Relaxed crystal structures

CrZrO4 (I41/a), relaxed in r2SCAN+U:
{"group": "I4_1/a", "origin": 2, "cell": {"a": 4.89, "c": 10.516}, "sites": [["Cr", "4a", 0, 0.25, 0.125], ["Zr", "4b", 0, 0.25, 0.625], ["O", "16f", 0.1766, 0.9853, 0.21]]}

CrZrO4 (C2/c), relaxed in r2SCAN+U:
{"group": "I2/a", "cell": {"a": 4.786, "b": 10.37, "c": 5.001, "beta": 97.57}, "sites": [["Cr", "4e", 0.25, 0.0916, 0], ["Zr", "4e", 0.25, 0.6354, 0], ["O", "8f", 0.0268, 0.0311, 0.251], ["O", "8f", 0.5064, 0.209, 0.152]]}
